Relaxed crystal structures

RbHS (P4/nmm), relaxed in r2SCAN+rVV10:
{"group": "P4/nmm", "origin": 2, "cell": {"a": 6.015, "c": 3.764}, "sites": [["Rb", "2a", 0.75, 0.25, 0], ["S", "2c", 0.25, 0.25, 0.4552], ["H", "2c", 0.25, 0.25, 0.8126]]}

RbKPt (P4/nmm), relaxed in r2SCAN+rVV10:
{"group": "P4/nmm", "origin": 2, "cell": {"a": 4.928, "c": 8.294}, "sites": [["Rb", "2c", 0.25, 0.25, 0.3668], ["K", "2a", 0.75, 0.25, 0], ["Pt", "2c", 0.25, 0.25, 0.7597]]}

CsRbTe (P4/nmm), relaxed in r2SCAN+rVV10:
{"group": "P4/nmm", "origin": 2, "cell": {"a": 5.589, "c": 9.415}, "sites": [["Cs", "2c", 0.25, 0.25, 0.361], ["Rb", "2a", 0.75, 0.25, 0], ["Te", "2c", 0.25, 0.25, 0.7598]]}

RbHTe (P4/nmm), relaxed in r2SCAN+rVV10:
{"group": "P4/nmm", "origin": 2, "cell": {"a": 6.595, "c": 4.273}, "sites": [["Rb", "2a", 0.75, 0.25, 0], ["Te", "2c", 0.25, 0.25, 0.4258], ["H", "2c", 0.25, 0.25, 0.8168]]}
